Relaxed structures from a DFT study of AlH(CH3)2Br adsorbed on Al-terminated Al3Ta(110)

They can include metastable forms and reference structures, such as a clean host or a free molecule. Learned potentials proposed many of the starting structures, and made any amorphous part.

A slab (Al67BrC2H7Ta18), relaxed in rev-vdW-DF2 with the first 48 atoms held:
95
Lattice="10.8783 0 0 -2.7196 12.8247 0 0 0 27.5" pbc="T T F"
Al 1.36 2.138 6
Al 4.079 2.138 6
Al 6.799 2.138 6
Al 9.518 2.138 6
Al -1.36 6.412 6
Al 1.36 6.412 6
Al 4.079 6.412 6
Al 6.799 6.412 6
Al -1.36 10.687 6
Al 1.36 10.687 6
Al 4.079 10.687 6
Al 6.799 10.687 6
Al 0 0 7.36
Ta 2.72 0 7.36
Al 5.439 0 7.36
Ta 8.159 0 7.36
Ta 0 4.275 7.36
Al 2.72 4.275 7.36
Ta 5.439 4.275 7.36
Al 8.159 4.275 7.36
Al 0 8.55 7.36
Ta 2.72 8.55 7.36
Al 5.439 8.55 7.36
Ta 8.159 8.55 7.36
Al 1.36 2.138 8.72
Al 4.079 2.138 8.72
Al 6.799 2.138 8.72
Al 9.518 2.138 8.72
Al -1.36 6.412 8.72
Al 1.36 6.412 8.72
Al 4.079 6.412 8.72
Al 6.799 6.412 8.72
Al -1.36 10.687 8.72
Al 1.36 10.687 8.72
Al 4.079 10.687 8.72
Al 6.799 10.687 8.72
Ta 0 0 10.079
Al 2.72 0 10.079
Ta 5.439 0 10.079
Al 8.159 0 10.079
Al 0 4.275 10.079
Ta 2.72 4.275 10.079
Al 5.439 4.275 10.079
Ta 8.159 4.275 10.079
Ta 0 8.55 10.079
Al 2.72 8.55 10.079
Ta 5.439 8.55 10.079
Al 8.159 8.55 10.079
Al 1.357 2.132 11.407
Al 4.082 2.129 11.413
Al 6.799 2.142 11.414
Al 9.52 2.141 11.416
Al 1.355 6.417 11.415
Al 4.081 6.411 11.41
Al 6.797 6.406 11.409
Al 9.517 6.413 11.412
Al -1.357 10.697 11.432
Al 1.357 10.689 11.419
Al 4.079 10.681 11.391
Al 6.802 10.684 11.386
Ta -0.011 4.286 12.78
Ta 5.44 4.285 12.78
Ta 2.729 8.559 12.772
Ta 8.151 8.557 12.771
Ta 5.448 12.823 12.777
Ta 0.015 12.812 12.941
Al 2.753 12.778 12.941
Al 2.707 4.329 13.001
Al 8.153 4.278 13.015
Al 5.439 8.521 12.976
Al 0.005 8.559 13.021
Al 8.155 12.821 13.027
Al 1.321 2.23 14.036
Al 4.081 2.24 14.029
Al 6.802 6.422 14.048
Al 4.113 10.657 14.013
Al 6.761 10.662 13.988
Al 6.796 2.131 14.056
Al 9.495 2.15 14.054
Al 1.358 6.431 14.06
Al 4.075 6.426 14.056
Al 9.514 6.425 14.053
Al 1.431 10.616 14.122
Al -1.424 10.583 14.159
H 3.518 0.394 14.576
Al -0.427 12.372 15.758
H -1.718 9.64 16.256
C -1.661 10.734 16.389
H 8.198 11.1 16.589
Br 1.654 11.23 16.633
H 0.811 1.299 16.988
H 2.516 1.799 17.04
C 1.844 0.927 17.09
H -1.078 10.838 17.323
H 1.937 0.5 18.104

A slab (Al67BrC2H7Ta18), relaxed in rev-vdW-DF2 with the first 48 atoms held:
95
Lattice="10.8783 0 0 -2.7196 12.8247 0 0 0 27.5" pbc="T T F"
Al 1.36 2.138 6
Al 4.079 2.138 6
Al 6.799 2.138 6
Al 9.518 2.138 6
Al -1.36 6.412 6
Al 1.36 6.412 6
Al 4.079 6.412 6
Al 6.799 6.412 6
Al -1.36 10.687 6
Al 1.36 10.687 6
Al 4.079 10.687 6
Al 6.799 10.687 6
Al 0 0 7.36
Ta 2.72 0 7.36
Al 5.439 0 7.36
Ta 8.159 0 7.36
Ta 0 4.275 7.36
Al 2.72 4.275 7.36
Ta 5.439 4.275 7.36
Al 8.159 4.275 7.36
Al 0 8.55 7.36
Ta 2.72 8.55 7.36
Al 5.439 8.55 7.36
Ta 8.159 8.55 7.36
Al 1.36 2.138 8.72
Al 4.079 2.138 8.72
Al 6.799 2.138 8.72
Al 9.518 2.138 8.72
Al -1.36 6.412 8.72
Al 1.36 6.412 8.72
Al 4.079 6.412 8.72
Al 6.799 6.412 8.72
Al -1.36 10.687 8.72
Al 1.36 10.687 8.72
Al 4.079 10.687 8.72
Al 6.799 10.687 8.72
Ta 0 0 10.079
Al 2.72 0 10.079
Ta 5.439 0 10.079
Al 8.159 0 10.079
Al 0 4.275 10.079
Ta 2.72 4.275 10.079
Al 5.439 4.275 10.079
Ta 8.159 4.275 10.079
Ta 0 8.55 10.079
Al 2.72 8.55 10.079
Ta 5.439 8.55 10.079
Al 8.159 8.55 10.079
Al 1.361 2.139 11.414
Al 4.078 2.135 11.414
Al 6.8 2.135 11.413
Al 9.517 2.141 11.416
Al -1.359 6.409 11.431
Al 1.359 6.409 11.431
Al 4.078 6.415 11.393
Al 6.799 6.416 11.398
Al -1.357 10.683 11.413
Al 1.357 10.683 11.414
Al 4.08 10.691 11.414
Al 6.799 10.691 11.412
Ta 8.158 0.004 12.79
Ta 0.004 4.286 12.769
Ta 5.438 4.275 12.783
Ta 2.725 8.538 12.781
Ta 8.152 8.544 12.777
Ta 0.001 12.819 12.795
Al 0 0.003 13.008
Al 2.716 4.289 13.002
Al 8.166 4.296 13.01
Al 5.439 8.565 12.982
Al 2.72 12.823 13.002
Al -0.002 8.491 13.053
Al 4.096 6.428 14.013
Al 6.788 6.431 14.019
Al -1.362 10.672 14.048
Al 1.361 10.675 14.047
Al 4.076 2.139 14.052
Al 6.803 2.141 14.051
Al 1.352 2.154 14.053
Al 9.527 2.155 14.052
Al 4.078 10.679 14.052
Al 6.804 10.678 14.051
Al 1.377 6.379 14.17
Al 9.506 6.388 14.177
H 9.414 6.288 15.901
H -0.22 9.232 16.461
Br 1.569 6.187 16.755
Al -0.737 6.867 17.334
C -0.781 8.83 17.323
H -1.814 9.211 17.255
H -0.328 9.253 18.234
H 9.611 4.633 18.503
C 9.494 5.696 18.764
H 8.426 5.874 18.965
H -0.84 5.869 19.706

A slab (Al67BrC2H7Ta18), relaxed in rev-vdW-DF2 with the first 48 atoms held:
95
Lattice="10.8783 0 0 -2.7196 12.8247 0 0 0 27.5" pbc="T T F"
Al 1.36 2.138 6
Al 4.079 2.138 6
Al 6.799 2.138 6
Al 9.518 2.138 6
Al -1.36 6.412 6
Al 1.36 6.412 6
Al 4.079 6.412 6
Al 6.799 6.412 6
Al -1.36 10.687 6
Al 1.36 10.687 6
Al 4.079 10.687 6
Al 6.799 10.687 6
Al 0 0 7.36
Ta 2.72 0 7.36
Al 5.439 0 7.36
Ta 8.159 0 7.36
Ta 0 4.275 7.36
Al 2.72 4.275 7.36
Ta 5.439 4.275 7.36
Al 8.159 4.275 7.36
Al 0 8.55 7.36
Ta 2.72 8.55 7.36
Al 5.439 8.55 7.36
Ta 8.159 8.55 7.36
Al 1.36 2.138 8.72
Al 4.079 2.138 8.72
Al 6.799 2.138 8.72
Al 9.518 2.138 8.72
Al -1.36 6.412 8.72
Al 1.36 6.412 8.72
Al 4.079 6.412 8.72
Al 6.799 6.412 8.72
Al -1.36 10.687 8.72
Al 1.36 10.687 8.72
Al 4.079 10.687 8.72
Al 6.799 10.687 8.72
Ta 0 0 10.079
Al 2.72 0 10.079
Ta 5.439 0 10.079
Al 8.159 0 10.079
Al 0 4.275 10.079
Ta 2.72 4.275 10.079
Al 5.439 4.275 10.079
Ta 8.159 4.275 10.079
Ta 0 8.55 10.079
Al 2.72 8.55 10.079
Ta 5.439 8.55 10.079
Al 8.159 8.55 10.079
Al 1.364 2.141 11.408
Al 4.085 2.14 11.398
Al 6.798 2.133 11.433
Al 9.513 2.134 11.396
Al 1.357 6.414 11.409
Al 4.077 6.412 11.414
Al 6.797 6.405 11.416
Al 9.517 6.412 11.409
Al -1.358 10.683 11.413
Al 1.364 10.684 11.405
Al 4.079 10.689 11.43
Al 6.798 10.696 11.387
Ta 2.732 0.001 12.777
Ta 0.001 4.285 12.779
Ta 5.432 4.26 12.783
Ta 2.702 8.547 12.782
Ta 8.159 8.533 12.775
Ta 8.177 0.002 12.893
Al 0.037 0.022 12.965
Al 2.715 4.291 12.992
Al 8.152 4.283 13.018
Al -0.012 8.54 12.999
Al 5.422 8.54 13.03
Al 2.725 12.813 13.027
Al 1.374 2.149 14.047
Al 4.042 2.155 14.008
Al 9.572 2.199 14.003
Al 1.362 6.421 14.048
Al 6.859 10.605 13.975
Al 1.32 10.664 14.025
Al 4.08 6.406 14.056
Al 6.789 6.404 14.058
Al 9.517 6.407 14.052
Al 4.004 10.605 14.145
Al -1.35 10.69 14.053
Al 6.755 2.208 14.158
H 5.85 12.163 14.572
Al 7.98 0.551 15.82
H 6.507 3.046 16.343
C 6.586 1.956 16.5
H 10.424 0.084 16.588
H 5.572 1.554 16.632
Br 4.101 11.29 16.647
C 9.585 0.691 16.966
H 9.951 1.725 17.083
H 7.099 1.884 17.481
H 9.338 0.322 17.977

A slab (Al67BrC2H7Ta18), relaxed in rev-vdW-DF2 with the first 48 atoms held:
95
Lattice="10.8783 0 0 -2.7196 12.8247 0 0 0 27.5" pbc="T T F"
Al 1.36 2.138 6
Al 4.079 2.138 6
Al 6.799 2.138 6
Al 9.518 2.138 6
Al -1.36 6.412 6
Al 1.36 6.412 6
Al 4.079 6.412 6
Al 6.799 6.412 6
Al -1.36 10.687 6
Al 1.36 10.687 6
Al 4.079 10.687 6
Al 6.799 10.687 6
Al 0 0 7.36
Ta 2.72 0 7.36
Al 5.439 0 7.36
Ta 8.159 0 7.36
Ta 0 4.275 7.36
Al 2.72 4.275 7.36
Ta 5.439 4.275 7.36
Al 8.159 4.275 7.36
Al 0 8.55 7.36
Ta 2.72 8.55 7.36
Al 5.439 8.55 7.36
Ta 8.159 8.55 7.36
Al 1.36 2.138 8.72
Al 4.079 2.138 8.72
Al 6.799 2.138 8.72
Al 9.518 2.138 8.72
Al -1.36 6.412 8.72
Al 1.36 6.412 8.72
Al 4.079 6.412 8.72
Al 6.799 6.412 8.72
Al -1.36 10.687 8.72
Al 1.36 10.687 8.72
Al 4.079 10.687 8.72
Al 6.799 10.687 8.72
Ta 0 0 10.079
Al 2.72 0 10.079
Ta 5.439 0 10.079
Al 8.159 0 10.079
Al 0 4.275 10.079
Ta 2.72 4.275 10.079
Al 5.439 4.275 10.079
Ta 8.159 4.275 10.079
Ta 0 8.55 10.079
Al 2.72 8.55 10.079
Ta 5.439 8.55 10.079
Al 8.159 8.55 10.079
Al 1.359 2.135 11.414
Al 4.08 2.134 11.414
Al 6.798 2.14 11.413
Al 9.52 2.14 11.414
Al -1.358 6.417 11.415
Al 1.357 6.417 11.415
Al 4.079 6.408 11.411
Al 6.798 6.409 11.413
Al -1.359 10.691 11.431
Al 1.359 10.69 11.43
Al 4.079 10.684 11.397
Al 6.8 10.685 11.394
Ta 8.16 0 12.784
Ta -0.002 4.28 12.795
Ta 5.44 4.271 12.79
Ta 2.727 8.556 12.776
Ta 8.153 8.561 12.779
Ta -0.004 12.811 12.771
Al 2.719 4.274 13.01
Al 8.158 4.278 13.004
Al 5.439 8.534 12.982
Al 0.001 8.607 13.044
Al -2.716 12.808 13.007
Al 2.713 12.803 13.013
Al 1.367 2.122 14.049
Al 4.071 2.121 14.05
Al 4.093 10.668 14.017
Al 6.784 10.672 14.014
Al 6.793 2.135 14.051
Al 9.521 2.136 14.052
Al -1.36 6.428 14.052
Al 1.361 6.428 14.052
Al 4.075 6.421 14.05
Al 6.801 6.421 14.051
Al -1.376 10.71 14.169
Al 1.375 10.709 14.175
H 1.489 10.692 15.894
H 3.174 0.845 16.744
Br -1.538 10.669 16.756
Al 0.804 11.196 17.372
C 3.728 0.315 17.535
H 4.789 0.608 17.456
H 1.19 8.834 18.331
H 3.358 0.684 18.505
C 1.376 9.859 18.686
H 2.454 9.95 18.894
H 0.847 9.979 19.644

A slab (Al67BrC2H7Ta18), relaxed in rev-vdW-DF2 with the first 48 atoms held:
95
Lattice="10.8783 0 0 -2.7196 12.8247 0 0 0 27.5" pbc="T T F"
Al 1.36 2.138 6
Al 4.079 2.138 6
Al 6.799 2.138 6
Al 9.518 2.138 6
Al -1.36 6.412 6
Al 1.36 6.412 6
Al 4.079 6.412 6
Al 6.799 6.412 6
Al -1.36 10.687 6
Al 1.36 10.687 6
Al 4.079 10.687 6
Al 6.799 10.687 6
Al 0 0 7.36
Ta 2.72 0 7.36
Al 5.439 0 7.36
Ta 8.159 0 7.36
Ta 0 4.275 7.36
Al 2.72 4.275 7.36
Ta 5.439 4.275 7.36
Al 8.159 4.275 7.36
Al 0 8.55 7.36
Ta 2.72 8.55 7.36
Al 5.439 8.55 7.36
Ta 8.159 8.55 7.36
Al 1.36 2.138 8.72
Al 4.079 2.138 8.72
Al 6.799 2.138 8.72
Al 9.518 2.138 8.72
Al -1.36 6.412 8.72
Al 1.36 6.412 8.72
Al 4.079 6.412 8.72
Al 6.799 6.412 8.72
Al -1.36 10.687 8.72
Al 1.36 10.687 8.72
Al 4.079 10.687 8.72
Al 6.799 10.687 8.72
Ta 0 0 10.079
Al 2.72 0 10.079
Ta 5.439 0 10.079
Al 8.159 0 10.079
Al 0 4.275 10.079
Ta 2.72 4.275 10.079
Al 5.439 4.275 10.079
Ta 8.159 4.275 10.079
Ta 0 8.55 10.079
Al 2.72 8.55 10.079
Ta 5.439 8.55 10.079
Al 8.159 8.55 10.079
Al 1.361 2.134 11.431
Al 4.079 2.134 11.431
Al 6.798 2.14 11.393
Al 9.519 2.141 11.398
Al -1.359 6.417 11.412
Al 1.362 6.408 11.413
Al 4.077 6.408 11.414
Al 6.8 6.416 11.414
Al -1.361 10.691 11.416
Al 1.361 10.689 11.414
Al 4.078 10.684 11.414
Al 6.8 10.685 11.413
Ta 2.723 0.011 12.769
Ta 8.158 0 12.783
Ta -0.007 4.269 12.776
Ta 5.444 4.263 12.781
Ta 2.721 8.544 12.795
Ta 8.158 8.553 12.79
Al 0.007 0.022 13.01
Al 5.436 0.014 13.003
Al 8.159 4.291 12.982
Al 5.44 8.548 13.002
Al 0 8.553 13.008
Al 2.718 4.216 13.053
Al 6.815 2.153 14.013
Al 9.508 2.157 14.019
Al 1.357 6.397 14.047
Al 4.081 6.4 14.046
Al -1.355 6.403 14.05
Al 6.798 6.404 14.052
Al -1.352 10.705 14.052
Al 1.352 10.703 14.053
Al 4.076 10.689 14.052
Al 6.803 10.691 14.051
Al 1.348 2.114 14.178
Al 4.097 2.104 14.17
H 1.257 2.018 15.903
H 2.514 4.966 16.454
Br 4.289 1.913 16.756
H 0.916 4.952 17.239
Al 1.986 2.605 17.333
C 1.947 4.568 17.314
H 2.396 4.992 18.226
H 1.45 0.382 18.526
C 1.334 1.448 18.773
H 0.265 1.63 18.97
H 1.877 1.633 19.714
